Relaxed structures from a DFT study of a Ga dangling bond (backed by three N) near the interface of SiO2 on the polar faces of GaN

They can include metastable forms and reference structures, such as a clean host or a free molecule. Learned potentials proposed many of the starting structures, and made any amorphous part.

A reaction's end (FGa79H6N75O73Si33, net moment 1 μB), relaxed in r2SCAN:
267
Lattice="11.4786 0 0 -0.4415 11.4701 0 0.483 -0.349 25.1699" pbc="T T T"
N 2.309 8.886 0.425
N 8.47 7.243 0.507
N 4.609 11.157 0.586
N 9.396 4.222 0.693
N 6.263 4.922 0.734
N 3.235 5.773 0.711
N 0.127 6.517 0.716
N 5.424 8.055 0.677
N 1.905 0.504 0.84
N 1.028 3.512 0.844
N 10.724 9.605 0.815
N 7.738 10.394 0.826
N 10.331 1.227 0.896
N 7.214 1.967 0.879
N 4.13 2.767 0.955
Ga 4.085 9.392 1.204
Ga 3.739 0.927 1.339
Ga 8.029 5.472 1.264
Ga 1.892 7.101 1.259
Ga 10.268 7.778 1.25
Ga 7.213 8.591 1.32
Ga 1.042 10.132 1.315
Ga 6.776 0.155 1.37
Ga 8.993 2.471 1.427
Ga 2.781 4.037 1.436
Ga 11.136 4.777 1.363
Ga 5.013 6.244 1.362
Ga 0.58 1.748 1.492
Ga 5.9 3.228 1.517
Ga 9.469 10.928 1.485
N 1.921 7.089 3.238
N 10.274 7.822 3.238
N 4.115 9.362 3.201
N 6.78 0.166 3.329
N 3.707 0.937 3.316
N 11.17 4.767 3.32
N 8.086 5.539 3.252
N 5.011 6.299 3.302
N 7.216 8.581 3.269
N 1.044 10.115 3.272
N 0.609 1.727 3.409
N 8.978 2.483 3.376
N 5.899 3.234 3.429
N 2.794 4.023 3.369
N 9.443 10.89 3.406
Ga 1.94 0.424 3.948
Ga 3.241 5.82 3.943
Ga 0.143 6.571 3.896
Ga 8.532 7.306 3.934
Ga 5.439 8.095 3.908
Ga 2.374 8.858 3.917
Ga 10.764 9.586 3.946
Ga 4.573 11.123 3.943
Ga 10.314 1.216 4.012
Ga 7.223 1.943 4.005
Ga 4.116 2.723 3.993
Ga 1.026 3.52 3.998
Ga 9.399 4.281 3.964
Ga 6.343 5.042 3.973
Ga 7.662 10.361 3.964
N 1.935 0.431 5.895
N 7.224 1.959 5.941
N 4.127 2.738 5.945
N 1.036 3.512 5.934
N 9.406 4.282 5.917
N 6.344 5.048 5.921
N 3.264 5.819 5.893
N 0.159 6.575 5.867
N 8.541 7.32 5.9
N 5.465 8.095 5.873
N 2.387 8.866 5.872
N 10.778 9.607 5.901
N 7.672 10.37 5.915
N 4.586 11.131 5.9
N 10.325 1.212 5.951
Ga 3.695 0.929 6.535
Ga 5.914 3.26 6.549
Ga 2.804 4.043 6.533
Ga 11.18 4.792 6.52
Ga 1.931 7.089 6.507
Ga 10.306 7.837 6.539
Ga 1.064 10.127 6.548
Ga 9.446 10.882 6.543
Ga 6.791 0.172 6.565
Ga 0.629 1.707 6.552
Ga 8.989 2.486 6.556
Ga 8.093 5.551 6.591
Ga 5.03 6.325 6.561
Ga 7.219 8.595 6.562
Ga 4.15 9.352 6.557
N 1.947 7.095 8.445
N 6.81 0.182 8.512
N 3.703 0.936 8.479
N 0.656 1.708 8.507
N 8.993 2.481 8.49
N 5.924 3.271 8.503
N 2.801 4.06 8.487
N 11.179 4.786 8.464
N 5.05 6.326 8.526
N 10.304 7.85 8.505
N 7.231 8.605 8.522
N 4.17 9.348 8.504
N 1.083 10.144 8.505
N 9.471 10.894 8.491
N 8.085 5.545 8.561
Ga 4.139 2.741 9.003
Ga 10.343 1.223 9.102
Ga 7.233 1.974 9.15
Ga 1.02 3.516 9.077
Ga 9.426 4.251 9.146
Ga 3.276 5.862 9.118
Ga 0.191 6.57 9.056
Ga 10.806 9.642 9.131
Ga 4.593 11.137 9.137
Ga 1.972 0.434 9.206
Ga 6.318 5.035 9.247
Ga 8.527 7.331 9.175
Ga 5.485 8.098 9.241
Ga 2.402 8.857 9.163
Ga 7.713 10.387 9.16
N 4.089 2.784 10.921
N 10.387 1.248 11.014
N 0.196 6.577 10.974
N 7.219 1.985 11.106
N 1.021 3.537 11.067
N 9.437 4.215 11.072
N 3.284 5.849 11.089
N 2.414 8.834 11.07
N 10.85 9.621 11.117
N 7.777 10.406 11.097
N 4.596 11.179 11.063
N 2.013 0.443 11.238
N 8.548 7.322 11.186
N 5.525 8.082 11.206
Ga 2.797 4.069 11.332
N 6.292 4.999 11.278
Ga 10.355 7.83 11.43
Ga 6.822 0.174 11.69
Ga 3.825 1.037 11.709
Ga 0.636 1.72 11.7
Ga 5.821 3.152 11.725
Ga 11.177 4.837 11.659
Ga 9.552 10.938 11.712
Ga 9.011 2.431 11.755
Ga 8.121 5.477 11.773
Ga 1.924 7.098 11.814
Ga 7.266 8.672 11.88
Ga 4.155 9.391 11.87
Ga 1.152 10.075 11.871
Ga 4.993 6.347 11.953
O 4.889 2.063 13.165
H 1.782 6.891 13.311
O 10.627 -0.159 13.39
O 6.609 -0.11 13.44
O 11.122 5.305 13.412
O 8.989 1.933 13.509
F 1.072 2.113 13.465
O 8.43 5.231 13.527
O 1.328 9.638 13.626
O 7.363 8.982 13.679
O 4.735 6.302 13.781
Si 9.813 5.336 14.331
Si 9.685 0.736 14.355
Si 6.921 10.35 14.438
H 0.986 2.749 14.687
Si 4.968 2.378 14.77
O 6.135 3.517 14.876
Si 2.257 9.44 14.911
O 3.124 8.064 14.975
O 3.318 10.678 14.973
O 8.201 11.17 15.049
Si 3.881 6.65 15.106
O 3.493 2.96 15.187
O 2.716 5.463 15.288
O 9.747 6.675 15.276
O 9.946 4.094 15.362
O 10.552 1.469 15.55
O 0.939 3.262 15.597
O 5.298 1.147 15.742
O 5.851 10.119 15.652
Si 2.491 3.996 15.888
O 7.428 5.695 16.007
Si 4.55 11.027 15.965
Si 10.741 2.953 16.109
Si 6.822 4.186 16.189
O 1.388 9.471 16.266
Si 8.592 6.8 16.399
O 4.752 6.675 16.515
O 8.191 8.368 16.612
O 7.878 3.142 16.832
O 10.392 9.864 16.902
O 5.6 4.334 17.256
O 2.472 4.008 17.466
Si 8.913 9.543 17.488
Si 0.4 9.564 17.505
O 4.085 10.759 17.487
O 10.348 3.046 17.679
O 7.936 10.815 17.738
Si 5.249 5.82 17.823
O 9.118 6.327 17.863
Si 8.765 3.034 18.193
O 0.441 8.161 18.342
O 0.868 10.781 18.496
O 6.58 6.297 18.667
Si 2.66 4.782 18.877
O 4.015 5.671 18.856
Si 4.74 -0.23 19.014
O 8.461 1.665 18.963
O 9.258 9.059 19.007
Si 7.873 0.161 19.058
O 1.391 5.751 19.096
Si 8.123 5.871 19.065
O 6.285 0.181 19.182
O 3.884 1.13 19.249
O 8.35 4.259 19.174
Si 0.939 7.232 19.574
O 2.75 3.576 19.92
Si 1.092 -0.224 20.044
O 3.873 10.016 20.003
O 2.248 7.91 20.238
Si 3.041 2.037 20.299
Si 9.346 9.996 20.336
O 1.589 1.286 20.365
O 8.008 10.895 20.388
O 10.56 11.065 20.367
O 8.57 6.557 20.451
O 11.21 7.009 20.647
Si 2.759 9.283 20.93
O 1.481 10.274 21.027
Si 9.755 7.284 21.29
O 9.515 8.876 21.468
O 3.937 2.191 21.632
O 5.335 0.052 22.316
O 3.206 8.9 22.446
Si 4.832 1.499 22.777
O 9.65 6.719 22.826
O 5.73 8.985 23.387
O 6.06 2.263 23.52
O 4.921 4.484 23.503
O 11.082 4.601 23.53
O 2.335 5.087 23.55
O 1.086 7.687 23.528
O 9.79 2.248 23.61
O 8.372 4.423 23.623
O 1.135 1.221 23.72
O 6.982 6.587 23.651
O 7.802 -0.226 23.779
O 4.293 6.932 23.794
Si 2.276 8.724 23.782
O 8.34 8.659 23.81
Ga 5.613 10.728 23.758
O 9.928 10.678 23.801
O 3.709 1.083 23.939
Ga 0.762 5.925 23.926
Si 8.535 7.073 23.942
O 1.672 10.241 23.856
Si 9.804 3.788 24.038
Ga 6.612 4.024 23.952
Ga 10.871 0.917 24.094
Si 3.786 5.41 24.086
Si 5.747 7.589 24.078
Si 8.462 10.195 24.224
Si 2.329 0.317 24.252
H 7.673 1.588 25.023
H 1.52 3.115 24.989
H 11.152 9.371 24.968
H 4.683 2.445 25.109

A reaction's end (FGa79H6N75O73Si33, net moment 1 μB), relaxed in r2SCAN under constraints:
267
Lattice="11.4786 0 0 -0.4415 11.4701 0 0.483 -0.349 25.1699" pbc="T T T"
N 2.304 8.878 0.425
N 8.459 7.233 0.51
N 4.598 11.146 0.592
N 9.385 4.212 0.688
N 6.253 4.91 0.734
N 3.228 5.763 0.707
N 0.12 6.508 0.709
N 5.414 8.045 0.679
N 1.893 0.491 0.837
N 1.016 3.498 0.838
N 10.713 9.593 0.813
N 7.724 10.388 0.833
N 10.319 1.217 0.894
N 7.202 1.955 0.884
N 4.118 2.753 0.955
Ga 10.258 7.766 1.249
Ga 4.076 9.38 1.211
Ga 3.724 0.914 1.342
Ga 8.019 5.46 1.264
Ga 1.885 7.091 1.256
Ga 7.201 8.582 1.324
Ga 1.032 10.119 1.312
Ga 6.762 0.145 1.381
Ga 8.982 2.46 1.427
Ga 2.769 4.025 1.429
Ga 11.126 4.766 1.357
Ga 5.004 6.233 1.363
Ga 0.568 1.734 1.492
Ga 5.888 3.216 1.518
Ga 9.459 10.918 1.486
N 8.069 5.521 3.249
N 1.909 7.076 3.235
N 10.259 7.806 3.235
N 4.102 9.347 3.209
N 6.764 0.149 3.339
N 3.69 0.918 3.319
N 11.155 4.75 3.312
N 5 6.284 3.303
N 7.201 8.566 3.273
N 1.03 10.098 3.269
N 0.593 1.706 3.409
N 8.962 2.464 3.375
N 5.883 3.218 3.429
N 2.779 4.006 3.361
N 9.428 10.873 3.406
Ga 3.228 5.801 3.936
Ga 0.131 6.553 3.89
Ga 8.517 7.287 3.93
Ga 5.425 8.078 3.915
Ga 2.359 8.845 3.92
Ga 10.751 9.57 3.943
Ga 1.923 0.405 3.954
Ga 10.297 1.197 4.016
Ga 7.207 1.928 4.009
Ga 4.099 2.706 3.992
Ga 1.011 3.501 3.99
Ga 9.383 4.262 3.958
Ga 6.328 5.024 3.977
Ga 7.649 10.344 3.97
Ga 4.556 11.108 3.953
N 1.914 0.405 5.901
N 7.202 1.938 5.945
N 4.105 2.716 5.94
N 1.018 3.488 5.922
N 9.383 4.259 5.907
N 6.325 5.024 5.925
N 3.251 5.793 5.881
N 0.146 6.553 5.858
N 8.522 7.295 5.892
N 5.446 8.075 5.886
N 2.37 8.854 5.879
N 10.762 9.585 5.894
N 7.657 10.346 5.923
N 4.565 11.114 5.915
N 10.303 1.186 5.955
Ga 3.668 0.916 6.544
Ga 2.781 4.02 6.532
Ga 11.158 4.764 6.505
Ga 1.924 7.066 6.49
Ga 10.287 7.816 6.527
Ga 6.776 0.151 6.566
Ga 0.608 1.688 6.553
Ga 8.969 2.465 6.558
Ga 5.886 3.235 6.554
Ga 8.076 5.527 6.592
Ga 5.008 6.298 6.562
Ga 7.209 8.569 6.565
Ga 4.132 9.334 6.563
Ga 1.035 10.107 6.566
Ga 9.435 10.851 6.556
N 11.148 4.755 8.438
N 1.954 7.071 8.421
N 6.791 0.156 8.518
N 3.666 0.925 8.492
N 0.63 1.683 8.497
N 8.967 2.452 8.491
N 5.887 3.24 8.507
N 2.771 4.038 8.473
N 5.025 6.295 8.53
N 10.284 7.818 8.476
N 7.226 8.571 8.529
N 4.154 9.333 8.535
N 1.044 10.116 8.534
N 9.46 10.842 8.505
N 8.062 5.519 8.561
Ga 4.091 2.737 9.039
Ga 0.182 6.547 8.989
Ga 10.325 1.186 9.1
Ga 7.206 1.953 9.149
Ga 0.991 3.491 9.088
Ga 9.403 4.225 9.139
Ga 3.249 5.812 9.144
Ga 2.36 8.825 9.137
Ga 4.568 11.154 9.111
Ga 1.925 0.424 9.237
Ga 6.296 5 9.239
Ga 8.539 7.299 9.194
Ga 5.49 8.053 9.203
Ga 10.774 9.566 9.192
Ga 7.699 10.357 9.169
N 4.036 2.773 10.948
N 0.255 6.559 10.859
N 10.34 1.184 10.991
N 0.954 3.53 11.034
N 7.169 1.955 11.104
N 9.398 4.194 11.084
N 3.276 5.807 11.099
N 2.408 8.82 11.087
N 7.752 10.368 11.106
N 4.56 11.18 11.078
N 8.541 7.274 11.182
N 5.513 8.07 11.229
N 10.823 9.496 11.193
N 1.962 0.427 11.263
N 6.252 4.968 11.262
Ga 2.721 4.034 11.508
Ga 4.162 9.376 11.477
Ga 11.153 4.866 11.571
Ga 10.382 7.639 11.637
Ga 6.821 0.152 11.713
Ga 3.756 1.047 11.734
Ga 8.992 2.384 11.716
Ga 5.771 3.124 11.732
Ga 9.55 10.883 11.709
Ga 8.065 5.447 11.767
Ga 1.918 7.037 11.787
Ga 0.545 1.734 11.869
Ga 7.301 8.632 11.893
Ga 1.103 10.068 11.886
Ga 4.965 6.296 11.958
O 10.695 6.015 13.065
O 4.88 2.043 13.211
H 1.743 6.913 13.296
O 10.594 -0.179 13.398
O 6.066 11.13 13.405
O 8.851 1.865 13.46
F 2.245 3.781 13.464
O 8.232 5.277 13.564
O 1.427 9.699 13.631
O 7.443 8.901 13.702
O 4.813 6.379 13.791
Si 9.658 5.555 14.228
Si 9.636 0.743 14.319
Si 6.937 10.257 14.445
H 1.135 3.234 14.506
Si 5.031 2.361 14.814
O 6.139 3.566 14.851
O 10.2 4.197 14.939
O 3.183 8.105 14.938
Si 2.315 9.481 14.935
O 3.394 10.704 15
O 8.163 11.174 15.027
Si 3.978 6.713 15.13
O 9.672 6.763 15.307
O 10.523 1.566 15.447
O 2.888 5.499 15.402
O 3.636 2.881 15.47
O 1.025 3.335 15.501
O 5.496 1.11 15.713
O 5.891 10.028 15.679
Si 10.796 3.075 15.9
Si 2.599 4.012 15.914
O 7.385 5.809 16.019
Si 4.649 11.022 15.981
Si 6.809 4.282 16.142
O 1.436 9.497 16.28
Si 8.533 6.908 16.433
O 4.856 6.81 16.53
O 8.166 8.476 16.639
O 7.948 3.287 16.713
O 10.426 9.9 16.886
O 5.613 4.406 17.239
O 10.391 3.274 17.457
O 2.36 4.056 17.485
Si 0.429 9.593 17.508
Si 8.945 9.627 17.493
O 4.18 10.804 17.509
O 7.982 10.908 17.714
Si 5.271 5.893 17.822
O 9.102 6.438 17.875
Si 8.844 3.16 18.065
O 0.455 8.184 18.331
O 0.888 10.806 18.504
O 6.583 6.334 18.711
O 8.586 1.771 18.821
O 3.994 5.742 18.795
Si 2.653 4.833 18.874
Si 4.83 -0.17 19.033
Si 7.952 0.291 19.018
O 9.293 9.157 19.013
O 8.411 4.323 19.11
Si 8.137 5.929 19.076
O 6.363 0.319 19.177
O 1.402 5.802 19.185
O 3.926 1.157 19.268
Si 0.959 7.303 19.598
O 2.841 3.637 19.919
Si 1.152 -0.158 20.045
O 3.994 10.053 20.014
O 2.265 8.022 20.221
O 1.599 1.379 20.305
Si 3.075 2.088 20.291
Si 9.38 10.079 20.353
O 8.094 11.054 20.36
O 10.644 11.081 20.434
O 8.592 6.593 20.466
O 11.221 7.127 20.671
Si 2.84 9.361 20.932
O 1.622 10.421 21.032
Si 9.755 7.352 21.308
O 9.456 8.937 21.477
O 3.936 2.206 21.65
O 5.338 0.055 22.319
O 3.234 8.929 22.451
Si 4.826 1.498 22.787
O 9.658 6.756 22.833
O 5.728 8.981 23.391
O 6.049 2.26 23.54
O 4.923 4.491 23.491
O 11.069 4.605 23.524
O 2.332 5.068 23.547
O 1.115 7.67 23.505
O 9.786 2.246 23.602
O 8.367 4.426 23.617
O 6.975 6.582 23.649
O 1.124 1.207 23.713
O 7.791 -0.229 23.783
O 4.281 6.931 23.792
Si 2.289 8.718 23.774
O 8.32 8.655 23.827
Ga 5.602 10.723 23.766
O 9.914 10.671 23.805
O 3.699 1.066 23.939
Ga 0.763 5.917 23.921
Si 8.527 7.07 23.947
O 1.656 10.224 23.856
Si 9.797 3.785 24.034
Ga 6.607 4.023 23.956
Ga 10.861 0.911 24.093
Si 3.782 5.404 24.081
Si 5.738 7.583 24.079
Si 2.316 0.302 24.249
Si 8.448 10.191 24.233
H 7.657 1.571 25.027
H 1.509 3.097 24.984
H 11.141 9.362 24.966
H 4.677 2.428 25.11

A reaction's end (FGa79H6N75O73Si33, net moment 1 μB), relaxed in r2SCAN:
267
Lattice="11.4786 0 0 -0.4415 11.4701 0 0.483 -0.349 25.1699" pbc="T T T"
N 2.301 8.884 0.426
N 8.456 7.239 0.511
N 4.594 11.153 0.593
N 9.382 4.217 0.689
N 6.25 4.916 0.734
N 3.224 5.768 0.708
N 0.117 6.514 0.711
N 5.411 8.051 0.68
N 1.89 0.498 0.836
N 1.013 3.504 0.839
N 10.71 9.6 0.814
N 7.721 10.394 0.834
N 10.316 1.222 0.894
N 7.199 1.961 0.884
N 4.116 2.758 0.956
Ga 4.073 9.387 1.212
Ga 3.721 0.92 1.345
Ga 8.016 5.465 1.266
Ga 1.881 7.097 1.258
Ga 10.255 7.772 1.251
Ga 7.198 8.588 1.325
Ga 1.029 10.126 1.313
Ga 6.759 0.151 1.382
Ga 8.979 2.466 1.429
Ga 2.767 4.03 1.43
Ga 11.123 4.772 1.359
Ga 5.001 6.239 1.364
Ga 0.565 1.74 1.493
Ga 5.885 3.222 1.519
Ga 9.456 10.924 1.488
N 1.907 7.081 3.236
N 10.258 7.812 3.236
N 4.1 9.353 3.21
N 6.762 0.155 3.34
N 3.688 0.924 3.32
N 11.153 4.756 3.314
N 8.068 5.527 3.251
N 4.998 6.29 3.303
N 7.199 8.572 3.274
N 1.028 10.104 3.27
N 0.591 1.712 3.409
N 8.96 2.469 3.377
N 5.881 3.224 3.43
N 2.777 4.011 3.361
N 9.425 10.879 3.407
Ga 3.226 5.807 3.937
Ga 0.129 6.558 3.893
Ga 8.515 7.293 3.932
Ga 5.423 8.084 3.916
Ga 2.357 8.851 3.921
Ga 10.749 9.576 3.945
Ga 1.921 0.411 3.956
Ga 10.296 1.203 4.019
Ga 7.205 1.934 4.011
Ga 4.097 2.712 3.993
Ga 1.009 3.507 3.992
Ga 9.381 4.268 3.961
Ga 6.326 5.03 3.978
Ga 7.647 10.35 3.971
Ga 4.554 11.114 3.955
N 1.912 0.412 5.904
N 7.201 1.945 5.947
N 4.104 2.722 5.94
N 1.016 3.494 5.922
N 9.382 4.264 5.91
N 6.323 5.03 5.926
N 3.249 5.799 5.881
N 0.144 6.558 5.86
N 8.521 7.301 5.893
N 5.445 8.08 5.886
N 2.368 8.86 5.88
N 10.761 9.592 5.896
N 7.656 10.352 5.925
N 4.564 11.12 5.916
N 10.302 1.192 5.958
Ga 3.666 0.923 6.547
Ga 2.779 4.026 6.534
Ga 11.159 4.769 6.51
Ga 1.923 7.071 6.493
Ga 10.286 7.822 6.528
Ga 6.775 0.157 6.567
Ga 0.607 1.696 6.559
Ga 8.968 2.47 6.56
Ga 5.884 3.241 6.557
Ga 8.074 5.533 6.593
Ga 5.005 6.303 6.564
Ga 7.208 8.575 6.566
Ga 4.13 9.34 6.563
Ga 1.034 10.113 6.567
Ga 9.434 10.858 6.559
N 11.15 4.759 8.443
N 1.954 7.075 8.423
N 6.79 0.161 8.519
N 3.664 0.932 8.494
N 0.63 1.693 8.504
N 8.966 2.458 8.494
N 5.885 3.246 8.508
N 2.769 4.044 8.471
N 5.023 6.3 8.531
N 10.282 7.824 8.477
N 7.225 8.577 8.53
N 4.153 9.338 8.535
N 1.044 10.122 8.536
N 9.46 10.851 8.508
N 8.062 5.524 8.561
Ga 4.087 2.747 9.047
Ga 0.181 6.553 8.989
Ga 10.326 1.194 9.104
Ga 7.204 1.959 9.149
Ga 0.998 3.5 9.104
Ga 9.403 4.231 9.14
Ga 2.359 8.829 9.136
Ga 4.567 11.16 9.109
Ga 1.925 0.43 9.238
Ga 6.295 5.006 9.239
Ga 3.247 5.811 9.152
Ga 8.538 7.304 9.195
Ga 5.489 8.057 9.202
Ga 10.773 9.573 9.191
Ga 7.698 10.363 9.169
N 4.033 2.781 10.949
N 0.252 6.567 10.859
N 10.343 1.193 10.998
N 7.169 1.959 11.104
N 0.957 3.539 11.051
N 9.395 4.2 11.086
N 3.273 5.809 11.098
N 2.407 8.827 11.087
N 7.752 10.374 11.107
N 4.56 11.184 11.075
N 8.54 7.279 11.184
N 5.513 8.076 11.228
N 10.822 9.504 11.193
N 1.961 0.434 11.266
N 6.252 4.974 11.262
Ga 4.162 9.381 11.475
Ga 2.724 4.039 11.583
Ga 11.15 4.874 11.569
Ga 10.381 7.647 11.635
Ga 6.819 0.157 11.713
Ga 3.759 1.054 11.727
Ga 8.988 2.392 11.717
Ga 5.767 3.129 11.725
Ga 9.549 10.889 11.709
Ga 8.063 5.452 11.769
Ga 1.92 7.041 11.782
Ga 0.549 1.744 11.866
Ga 7.3 8.637 11.892
Ga 1.103 10.073 11.885
Ga 4.959 6.301 11.953
O 10.697 6.019 13.069
O 4.885 2.034 13.208
H 1.741 6.913 13.291
O 10.589 -0.173 13.4
F 2.431 3.821 13.369
O 6.06 11.127 13.402
O 8.848 1.873 13.462
O 8.235 5.27 13.566
O 1.416 9.703 13.632
O 7.442 8.901 13.702
O 4.808 6.388 13.787
Si 9.659 5.562 14.23
Si 9.627 0.744 14.318
Si 6.931 10.256 14.444
H 1.112 3.029 14.521
Si 5.029 2.357 14.808
O 6.135 3.565 14.848
O 3.169 8.105 14.94
Si 2.305 9.483 14.934
O 10.209 4.211 14.953
O 3.386 10.705 14.999
O 8.154 11.177 15.026
Si 3.967 6.713 15.122
O 9.662 6.771 15.308
O 10.515 1.568 15.447
O 2.875 5.495 15.385
O 3.629 2.876 15.461
O 1.034 3.294 15.473
O 5.49 1.109 15.716
O 5.884 10.026 15.676
Si 10.784 3.074 15.903
Si 2.594 4.01 15.9
O 7.372 5.815 16.014
Si 4.642 11.02 15.979
Si 6.804 4.285 16.137
O 1.426 9.503 16.28
Si 8.52 6.913 16.431
O 4.84 6.803 16.525
O 8.152 8.481 16.637
O 7.949 3.296 16.708
O 10.415 9.903 16.884
O 5.606 4.402 17.234
O 10.389 3.272 17.461
O 2.321 4.063 17.465
Si 0.417 9.596 17.507
Si 8.933 9.631 17.491
O 4.173 10.798 17.507
O 7.972 10.912 17.712
Si 5.257 5.888 17.817
O 9.086 6.442 17.873
Si 8.836 3.163 18.066
O 0.444 8.186 18.329
O 0.875 10.809 18.503
O 6.567 6.331 18.71
O 8.572 1.774 18.818
O 3.975 5.731 18.781
Si 2.63 4.829 18.86
Si 4.819 -0.174 19.031
Si 7.94 0.294 19.016
O 9.28 9.16 19.012
O 8.402 4.326 19.11
Si 8.123 5.932 19.075
O 6.35 0.319 19.176
O 1.383 5.8 19.179
O 3.913 1.151 19.262
Si 0.946 7.303 19.595
O 2.822 3.628 19.897
Si 1.141 -0.161 20.047
O 3.983 10.051 20.013
O 2.256 8.015 20.216
O 1.591 1.373 20.312
Si 3.065 2.085 20.286
Si 9.367 10.082 20.352
O 8.082 11.058 20.359
O 10.631 11.083 20.434
O 8.578 6.597 20.464
O 11.208 7.131 20.667
Si 2.829 9.355 20.929
O 1.607 10.41 21.029
Si 9.743 7.355 21.306
O 9.443 8.94 21.475
O 3.934 2.212 21.64
O 5.328 0.061 22.32
O 3.226 8.924 22.447
Si 4.82 1.506 22.783
O 9.648 6.761 22.831
O 5.721 8.988 23.393
O 6.046 2.266 23.533
O 4.918 4.495 23.493
O 11.065 4.613 23.524
O 2.328 5.075 23.548
O 1.106 7.678 23.509
O 9.782 2.252 23.602
O 8.363 4.432 23.618
O 6.97 6.588 23.65
O 1.119 1.21 23.712
O 7.786 -0.223 23.783
O 4.277 6.936 23.793
Si 2.285 8.723 23.775
O 8.315 8.66 23.828
Ga 5.597 10.731 23.767
O 9.909 10.676 23.805
O 3.692 1.083 23.936
Ga 0.759 5.923 23.923
Si 8.521 7.075 23.948
O 1.661 10.232 23.853
Si 9.793 3.791 24.035
Ga 6.603 4.029 23.956
Ga 10.856 0.916 24.094
Si 3.778 5.409 24.083
Si 5.734 7.59 24.081
Si 2.314 0.31 24.248
Si 8.444 10.197 24.234
H 7.655 1.577 25.028
H 1.505 3.104 24.985
H 11.137 9.368 24.967
H 4.675 2.432 25.111
